Relaxed structures: P6/mmm SrPd5(10-10) on Pnma PtGe(101)

4 cells of SrPd5(10-10) on 3 of PtGe(101), with [0001] along [10-1]; the film is strained by +3.4% and −4.5% in the plane and +1.4% along its normal. The learned potential PET-MAD placed the film on the substrate, for up to three pairs of terminations. DFT then relaxed up to 6 Å on each side of the interface, with the rest of the substrate held and the rest of the film rigid, and the same atoms of each slab alone.

The interface (36 Ge, 60 Pd, 36 Pt and 12 Sr atoms), relaxed in r2SCAN+rVV10:
144
Lattice="0 8.3815 0 -11.1385 0 0 0 0 38.4" pbc="T T F"
Ge -10.212 6.091 6.631
Ge -6.499 6.091 6.631
Ge -2.786 6.091 6.631
Pt -10.212 0.187 6.889
Pt -6.499 0.187 6.889
Pt -2.786 0.187 6.889
Pt -8.36 4.451 6.895
Pt -4.647 4.451 6.895
Pt -0.934 4.451 6.895
Ge -10.212 2.659 7.343
Ge -6.5 2.659 7.343
Ge -2.787 2.659 7.343
Ge -8.353 0.407 8.395
Ge -4.64 0.407 8.395
Ge -0.928 0.407 8.395
Ge -8.349 5.336 9.136
Ge -4.636 5.336 9.136
Ge -0.923 5.336 9.136
Pt -8.362 2.807 9.284
Pt -4.649 2.807 9.284
Pt -0.936 2.807 9.284
Pt -10.205 6.993 9.325
Pt -6.492 6.993 9.325
Pt -2.779 6.993 9.325
Pt -8.352 0.38 10.908
Pt -4.639 0.38 10.908
Pt -0.926 0.38 10.908
Pt -10.215 4.567 10.905
Pt -6.502 4.567 10.905
Pt -2.789 4.567 10.905
Ge -10.21 2.086 10.995
Ge -6.497 2.086 10.995
Ge -2.784 2.086 10.995
Ge -10.21 7.055 11.764
Ge -6.497 7.055 11.764
Ge -2.785 7.055 11.764
Ge -8.354 4.807 12.584
Ge -4.641 4.807 12.584
Ge -0.928 4.807 12.584
Ge -4.647 1.39 13.323
Ge -8.351 1.407 13.357
Ge -0.94 1.412 13.37
Pt -10.214 3.148 13.36
Pt -6.506 3.128 13.409
Pt -2.787 3.13 13.412
Pt -8.355 7.302 13.425
Pt -4.638 7.273 13.425
Pt -0.926 7.308 13.421
Pt -10.21 0.807 14.908
Pt -6.474 0.719 14.982
Pt -2.837 0.737 15.002
Pt -8.452 4.939 15.026
Pt -4.668 4.938 14.983
Pt -0.839 4.942 15.02
Ge -6.638 6.616 15.297
Ge -2.651 6.621 15.254
Ge -10.212 6.669 15.462
Ge -10.216 3.08 15.944
Ge -6.594 3.165 15.902
Ge -2.739 3.186 15.904
Ge -4.672 1.031 16.729
Ge -4.565 6.064 17.182
Pt -4.673 3.552 17.406
Pt -10.223 8.118 17.4
Pt -8.366 3.495 17.515
Pt -0.947 3.52 17.495
Pt -6.455 7.711 17.514
Pt -2.769 7.693 17.493
Ge -1.133 1.085 17.94
Ge -8.163 1.053 18.088
Pd -10.258 5.511 18.205
Ge -7.689 5.681 18.613
Ge -1.638 5.695 18.648
Pd -4.399 1.479 19.068
Pd -10.28 1.754 19.217
Pd -5.168 5.697 19.385
Pd -6.306 3.363 19.649
Pd -3.177 3.858 19.632
Pd -8.904 7.545 19.746
Pd -0.553 7.653 19.724
Pd -8.985 3.924 20.132
Pd -3.446 7.683 20.133
Pd -0.451 3.85 20.15
Pd -6.104 8.049 20.179
Pd -1.908 1.551 20.331
Pd -7.899 1.52 20.599
Pd -7.308 5.753 21.045
Pd -1.978 5.766 21.103
Sr -4.752 1.564 22.31
Pd -7.475 3.498 22.32
Pd -2.038 3.455 22.295
Sr -10.28 5.837 22.344
Pd -1.886 8.047 22.308
Sr -10.415 1.594 22.375
Pd -7.66 7.959 22.36
Sr -4.698 5.706 22.471
Pd -1.944 5.739 23.828
Pd -7.536 5.731 23.853
Pd -7.546 1.551 24.026
Pd -1.993 1.554 24.071
Pd -8.936 3.644 24.707
Pd -6.152 3.645 24.704
Pd -3.366 3.644 24.707
Pd -0.583 3.645 24.704
Pd -8.936 7.834 24.707
Pd -6.152 7.836 24.704
Pd -3.366 7.834 24.707
Pd -0.583 7.836 24.704
Pd -10.33 1.55 25.491
Pd -4.761 1.55 25.491
Pd -10.33 5.741 25.491
Pd -4.761 5.741 25.491
Sr -7.545 1.557 27.05
Sr -1.976 1.557 27.05
Pd -10.327 3.645 27.051
Pd -4.757 3.645 27.051
Sr -7.545 5.748 27.05
Sr -1.976 5.748 27.05
Pd -10.327 7.836 27.051
Pd -4.757 7.836 27.051
Pd -10.331 1.55 28.587
Pd -4.762 1.55 28.587
Pd -10.331 5.74 28.587
Pd -4.762 5.74 28.587
Pd -8.937 3.645 29.421
Pd -6.153 3.645 29.417
Pd -3.368 3.645 29.421
Pd -0.584 3.645 29.417
Pd -8.937 7.836 29.421
Pd -6.153 7.836 29.417
Pd -3.368 7.836 29.421
Pd -0.584 7.836 29.417
Pd -7.546 1.55 30.224
Pd -1.976 1.55 30.224
Pd -7.546 5.741 30.224
Pd -1.976 5.741 30.224
Sr -10.328 1.552 31.58
Sr -4.759 1.552 31.58
Sr -10.328 5.742 31.58
Sr -4.759 5.742 31.58
Pd -7.547 3.646 31.801
Pd -1.978 3.646 31.801
Pd -7.547 7.837 31.801
Pd -1.978 7.837 31.801

The strained slab of P6/mmm SrPd5(10-10) alone (60 Pd and 12 Sr atoms), relaxed in r2SCAN+rVV10:
72
Lattice="0 8.3815 0 -11.1385 0 0 0 0 25.6" pbc="T T F"
Pd -10.479 1.407 6.58
Pd -4.625 1.408 6.576
Pd -10.195 5.598 6.579
Pd -4.91 5.598 6.582
Pd -8.979 3.418 7.309
Pd -6.125 3.417 7.31
Pd -3.411 3.587 7.311
Pd -0.555 3.588 7.312
Pd -3.412 7.61 7.311
Pd -0.555 7.608 7.311
Pd -8.979 7.778 7.31
Pd -6.125 7.779 7.31
Pd -1.982 1.407 7.642
Pd -7.551 5.598 7.642
Pd -7.553 1.408 8.123
Pd -1.984 5.599 8.12
Sr -10.397 1.408 9.595
Sr -4.708 1.407 9.594
Pd -1.983 3.405 9.591
Pd -7.553 3.603 9.591
Sr -10.278 5.599 9.594
Sr -4.829 5.599 9.595
Pd -7.553 7.594 9.591
Pd -1.984 7.793 9.591
Pd -7.554 1.408 11.09
Pd -1.985 5.599 11.091
Pd -1.985 1.408 11.254
Pd -7.554 5.599 11.255
Pd -8.945 3.503 11.943
Pd -6.161 3.504 11.94
Pd -3.376 3.503 11.943
Pd -0.592 3.504 11.94
Pd -8.945 7.693 11.943
Pd -6.161 7.695 11.94
Pd -3.376 7.693 11.943
Pd -0.592 7.695 11.94
Pd -10.339 1.409 12.727
Pd -4.77 1.409 12.727
Pd -10.339 5.6 12.727
Pd -4.77 5.6 12.727
Sr -7.554 1.416 14.287
Sr -1.985 1.416 14.287
Pd -10.336 3.504 14.287
Pd -4.766 3.504 14.287
Sr -7.554 5.607 14.287
Sr -1.985 5.607 14.287
Pd -10.336 7.695 14.287
Pd -4.766 7.695 14.287
Pd -10.34 1.409 15.823
Pd -4.771 1.409 15.823
Pd -10.34 5.599 15.823
Pd -4.771 5.599 15.823
Pd -8.946 3.504 16.657
Pd -6.162 3.504 16.654
Pd -3.377 3.504 16.657
Pd -0.593 3.504 16.654
Pd -8.946 7.695 16.657
Pd -6.162 7.695 16.654
Pd -3.377 7.695 16.657
Pd -0.593 7.695 16.654
Pd -7.555 1.409 17.46
Pd -1.986 1.409 17.46
Pd -7.555 5.6 17.46
Pd -1.986 5.6 17.46
Sr -10.338 1.411 18.816
Sr -4.768 1.411 18.816
Sr -10.338 5.601 18.816
Sr -4.768 5.601 18.816
Pd -7.556 3.505 19.037
Pd -1.987 3.505 19.037
Pd -7.556 7.696 19.037
Pd -1.987 7.696 19.037

The interface (36 Ge, 60 Pd, 36 Pt and 12 Sr atoms), relaxed in r2SCAN+rVV10:
144
Lattice="0 8.3815 0 -11.1385 0 0 0 0 38.4" pbc="T T F"
Ge -8.353 0.291 6.572
Ge -4.64 0.291 6.572
Ge -0.927 0.291 6.572
Ge -8.354 5.196 7.133
Ge -4.641 5.196 7.133
Ge -0.928 5.196 7.133
Pt -10.215 6.974 7.346
Pt -6.502 6.974 7.346
Pt -2.789 6.974 7.346
Pt -8.353 2.718 7.527
Pt -4.64 2.718 7.527
Pt -0.928 2.718 7.527
Ge -10.21 2.047 9.023
Ge -6.497 2.047 9.023
Ge -2.784 2.047 9.023
Pt -10.214 4.578 9.005
Pt -6.501 4.578 9.005
Pt -2.788 4.578 9.005
Pt -8.356 0.26 9.077
Pt -4.643 0.26 9.077
Pt -0.931 0.26 9.077
Ge -10.21 7.001 9.822
Ge -6.497 7.001 9.822
Ge -2.784 7.001 9.822
Ge -8.355 4.773 10.673
Ge -4.642 4.773 10.673
Ge -0.929 4.773 10.673
Ge -8.352 1.355 11.414
Ge -4.64 1.355 11.414
Ge -0.927 1.355 11.414
Pt -10.21 3.06 11.514
Pt -6.497 3.06 11.514
Pt -2.785 3.06 11.514
Pt -8.354 7.241 11.582
Pt -4.641 7.241 11.582
Pt -0.928 7.241 11.582
Pt -6.523 0.616 13.142
Pt -2.758 0.611 13.123
Pt -8.37 4.83 13.139
Pt -4.649 4.759 13.133
Pt -10.192 0.621 13.185
Pt -0.911 4.821 13.155
Ge -2.778 6.496 13.242
Ge -6.52 6.504 13.279
Ge -10.202 6.534 13.364
Ge -10.22 3.104 14.018
Ge -6.53 3.084 13.981
Ge -2.783 3.08 13.986
Ge -4.641 0.847 14.786
Ge -0.918 0.88 14.89
Ge -8.361 0.877 14.97
Ge -4.656 5.788 15.481
Pt -4.661 3.24 15.629
Pt -8.349 3.427 15.593
Pt -0.965 3.37 15.626
Pt -6.524 7.563 15.62
Pt -2.782 7.554 15.581
Ge -0.931 5.85 15.707
Ge -8.368 5.872 15.817
Pt -10.219 7.606 15.759
Pt -2.885 5.016 17.046
Pt -6.359 5.081 17.13
Pt -4.705 0.883 17.232
Pt -0.709 1.13 17.314
Pt -10.28 5.229 17.336
Pt -8.716 1.335 17.358
Ge -6.503 2.608 17.545
Ge -2.779 2.514 17.583
Ge -3.427 7.217 17.989
Ge -6.122 7.371 18.172
Ge -10.493 2.987 18.28
Ge -10.294 7.671 18.352
Pd -8.218 3.876 18.775
Pd -7.995 8.067 19.397
Pd -1.854 8.089 19.404
Pd -2.451 3.932 19.51
Pd -0.702 5.813 19.572
Pd -3.722 1.603 19.809
Pd -6.507 1.997 19.891
Pd -6.499 5.686 19.936
Pd -0.843 1.963 20.012
Pd -9.203 5.891 20.095
Pd -3.682 6.134 20.114
Pd -9.229 1.85 20.187
Pd -5.411 8.077 20.599
Pd -10.655 8.065 20.765
Pd -4.856 3.848 20.869
Pd -10.641 3.928 21.005
Pd -5.111 1.699 22.321
Pd -10.731 1.73 22.427
Sr -7.837 3.843 22.354
Pd -5.19 6.035 22.356
Pd -10.775 6.055 22.389
Sr -2.401 8.078 22.42
Sr -2.295 3.884 22.523
Sr -7.922 8.027 22.482
Pd -10.661 3.893 23.919
Pd -5.128 3.871 23.871
Pd -10.718 8.072 24.036
Pd -5.141 8.073 23.997
Pd -9.312 1.787 24.752
Pd -6.527 1.785 24.755
Pd -3.743 1.787 24.752
Pd -0.957 1.785 24.755
Pd -9.312 5.978 24.752
Pd -6.527 5.976 24.755
Pd -3.743 5.978 24.752
Pd -0.957 5.976 24.755
Pd -7.921 3.882 25.539
Pd -2.352 3.882 25.539
Pd -7.921 8.073 25.539
Pd -2.352 8.073 25.539
Pd -7.917 1.787 27.099
Pd -2.348 1.787 27.099
Sr -10.706 3.889 27.099
Sr -5.136 3.889 27.099
Pd -7.917 5.977 27.099
Pd -2.348 5.977 27.099
Sr -10.706 8.08 27.099
Sr -5.136 8.08 27.099
Pd -7.922 3.882 28.635
Pd -2.353 3.882 28.635
Pd -7.922 8.073 28.635
Pd -2.353 8.073 28.635
Pd -9.313 1.787 29.466
Pd -6.528 1.787 29.469
Pd -3.744 1.787 29.466
Pd -0.959 1.787 29.469
Pd -9.313 5.977 29.466
Pd -6.528 5.978 29.469
Pd -3.744 5.977 29.466
Pd -0.959 5.978 29.469
Pd -10.706 3.883 30.272
Pd -5.137 3.883 30.272
Pd -10.706 8.073 30.272
Pd -5.137 8.073 30.272
Sr -7.919 3.884 31.628
Sr -2.35 3.884 31.628
Sr -7.919 8.075 31.628
Sr -2.35 8.075 31.628
Pd -10.707 1.788 31.849
Pd -5.138 1.788 31.849
Pd -10.707 5.979 31.849
Pd -5.138 5.979 31.849

The interface (36 Ge, 60 Pd, 36 Pt and 12 Sr atoms), relaxed in r2SCAN+rVV10:
144
Lattice="0 8.3815 0 -11.1385 0 0 0 0 40.32" pbc="T T F"
Ge -8.353 0.291 7.237
Ge -4.64 0.291 7.237
Ge -0.927 0.291 7.237
Ge -8.354 5.196 7.799
Ge -4.641 5.196 7.799
Ge -0.928 5.196 7.799
Pt -10.215 6.974 8.011
Pt -6.502 6.974 8.011
Pt -2.789 6.974 8.011
Pt -8.353 2.718 8.193
Pt -4.64 2.718 8.193
Pt -0.928 2.718 8.193
Pt -8.356 0.26 9.742
Pt -4.643 0.26 9.742
Pt -0.931 0.26 9.742
Ge -10.21 2.047 9.688
Ge -6.497 2.047 9.688
Ge -2.784 2.047 9.688
Pt -10.214 4.578 9.67
Pt -6.501 4.578 9.67
Pt -2.788 4.578 9.67
Ge -10.21 7.001 10.487
Ge -6.497 7.001 10.487
Ge -2.784 7.001 10.487
Ge -8.355 4.773 11.338
Ge -4.642 4.773 11.338
Ge -0.929 4.773 11.338
Ge -8.352 1.355 12.08
Ge -4.64 1.355 12.08
Ge -0.927 1.355 12.08
Pt -10.21 3.06 12.179
Pt -6.497 3.06 12.179
Pt -2.785 3.06 12.179
Pt -8.354 7.241 12.247
Pt -4.641 7.241 12.247
Pt -0.928 7.241 12.247
Pt -10.212 0.647 13.785
Pt -6.498 0.606 13.835
Pt -2.783 0.647 13.785
Pt -8.348 4.83 13.815
Pt -4.648 4.83 13.815
Pt -0.929 4.817 13.809
Ge -10.184 6.525 13.941
Ge -2.813 6.525 13.942
Ge -6.498 6.531 14.073
Ge -10.18 3.134 14.675
Ge -6.497 3.137 14.653
Ge -2.818 3.135 14.675
Ge -8.342 0.918 15.512
Ge -4.655 0.918 15.512
Ge -0.93 0.934 15.51
Ge -0.931 5.898 16.171
Pt -10.208 7.621 16.23
Pt -2.794 7.621 16.23
Pt -0.93 3.348 16.314
Pt -8.304 3.4 16.315
Pt -4.691 3.401 16.316
Pt -6.501 7.616 16.535
Ge -8.263 5.872 16.578
Ge -4.739 5.871 16.588
Pt -10.296 5.159 17.748
Pt -2.703 5.159 17.752
Pt -0.932 0.949 17.98
Pt -8.517 1.045 17.965
Pt -4.492 1.046 17.965
Pt -6.506 5.186 18.246
Ge -6.503 2.72 18.27
Ge -10.38 2.794 18.393
Ge -2.627 2.791 18.39
Ge -10.298 7.542 18.699
Ge -2.708 7.544 18.699
Ge -6.505 8.355 19.029
Pd -0.94 2.848 20.355
Pd -0.936 7.522 20.419
Pd -6.509 3.487 20.534
Pd -6.509 6.629 20.578
Sr -9.188 5.126 20.692
Sr -3.833 5.126 20.69
Sr -9.394 1.054 20.955
Sr -3.627 1.054 20.955
Pd -6.511 0.919 21.488
Pd -0.942 5.161 21.78
Pd -0.943 0.98 22.47
Pd -6.512 5.117 22.688
Pd -7.878 2.861 22.937
Pd -5.146 2.861 22.938
Pd -10.69 3.202 22.894
Pd -2.334 3.203 22.893
Pd -10.684 7.124 22.893
Pd -2.34 7.123 22.89
Pd -7.879 7.42 22.935
Pd -5.145 7.421 22.937
Pd -9.067 5.154 23.735
Pd -3.959 5.154 23.735
Pd -9.525 0.964 23.864
Pd -3.498 0.964 23.864
Sr -6.512 0.96 25.238
Sr -0.944 5.167 25.208
Pd -9.31 3.09 25.314
Pd -3.715 3.09 25.313
Pd -9.311 7.222 25.311
Pd -3.713 7.222 25.311
Sr -0.943 0.97 25.454
Sr -6.513 5.171 25.526
Pd -9.298 0.964 26.901
Pd -3.728 0.964 26.901
Pd -9.298 5.155 26.901
Pd -3.728 5.155 26.901
Pd -10.688 3.059 27.69
Pd -7.904 3.06 27.687
Pd -5.119 3.059 27.69
Pd -2.335 3.06 27.687
Pd -10.688 7.249 27.69
Pd -5.119 7.249 27.69
Pd -7.904 7.251 27.687
Pd -2.335 7.251 27.687
Pd -6.515 0.964 28.454
Pd -0.946 0.964 28.454
Pd -6.515 5.155 28.454
Pd -0.946 5.155 28.454
Sr -9.299 0.968 30.043
Sr -3.729 0.968 30.043
Pd -6.509 3.059 30.023
Pd -0.94 3.059 30.023
Sr -9.299 5.158 30.043
Sr -3.729 5.158 30.043
Pd -6.509 7.25 30.023
Pd -0.94 7.25 30.023
Pd -6.51 0.964 31.712
Pd -0.941 0.964 31.712
Pd -6.51 5.154 31.712
Pd -0.941 5.154 31.712
Pd -10.647 3.059 32.318
Pd -7.944 3.058 32.314
Pd -5.078 3.059 32.318
Pd -2.375 3.058 32.314
Pd -10.647 7.249 32.318
Pd -7.944 7.249 32.314
Pd -5.078 7.249 32.318
Pd -2.375 7.249 32.314
Pd -9.296 0.963 33.068
Pd -3.727 0.963 33.068
Pd -9.296 5.153 33.068
Pd -3.727 5.153 33.068

The strained slab of P6/mmm SrPd5(10-10) alone (60 Pd and 12 Sr atoms), relaxed in r2SCAN+rVV10:
72
Lattice="0 8.3815 0 -11.1385 0 0 0 0 25.6" pbc="T T F"
Pd -6.519 3.095 6.551
Pd -0.95 3.096 6.551
Pd -6.514 7.288 6.551
Pd -0.947 7.287 6.551
Sr -9.151 1.001 6.769
Sr -3.583 1 6.769
Sr -9.456 5.192 6.769
Sr -3.886 5.192 6.769
Pd -6.268 1.001 8.124
Pd -0.698 1.001 8.122
Pd -6.77 5.192 8.12
Pd -1.202 5.192 8.121
Pd -7.908 2.964 8.929
Pd -2.339 2.963 8.929
Pd -10.7 3.23 8.929
Pd -5.131 3.231 8.929
Pd -10.7 7.153 8.93
Pd -5.131 7.153 8.931
Pd -7.908 7.42 8.927
Pd -2.339 7.421 8.928
Pd -9.507 1.001 9.779
Pd -3.939 1.001 9.78
Pd -9.1 5.192 9.78
Pd -3.53 5.192 9.78
Sr -6.593 1.001 11.302
Sr -1.023 1.001 11.301
Pd -9.305 3.096 11.3
Pd -3.735 3.096 11.3
Sr -6.447 5.191 11.301
Sr -0.877 5.192 11.302
Pd -9.303 7.287 11.3
Pd -3.734 7.287 11.301
Pd -9.306 1.001 12.872
Pd -3.737 1.001 12.872
Pd -9.306 5.192 12.872
Pd -3.737 5.192 12.872
Pd -10.696 3.095 13.66
Pd -7.912 3.097 13.657
Pd -5.127 3.095 13.66
Pd -2.343 3.097 13.657
Pd -10.696 7.286 13.66
Pd -7.912 7.287 13.657
Pd -5.127 7.286 13.66
Pd -2.343 7.287 13.657
Pd -6.523 1.001 14.424
Pd -0.954 1.001 14.424
Pd -6.523 5.191 14.424
Pd -0.954 5.191 14.424
Sr -9.307 1.004 16.013
Sr -3.738 1.004 16.013
Pd -6.517 3.096 15.993
Pd -0.948 3.096 15.993
Sr -9.307 5.195 16.013
Sr -3.738 5.195 16.013
Pd -6.517 7.287 15.993
Pd -0.948 7.287 15.993
Pd -6.518 1 17.682
Pd -0.949 1 17.682
Pd -6.518 5.191 17.682
Pd -0.949 5.191 17.682
Pd -10.656 3.095 18.289
Pd -7.952 3.095 18.284
Pd -5.086 3.095 18.289
Pd -2.383 3.095 18.284
Pd -10.656 7.286 18.289
Pd -7.952 7.286 18.284
Pd -5.086 7.286 18.289
Pd -2.383 7.286 18.284
Pd -9.304 0.999 19.038
Pd -3.735 0.999 19.038
Pd -9.304 5.19 19.038
Pd -3.735 5.19 19.038
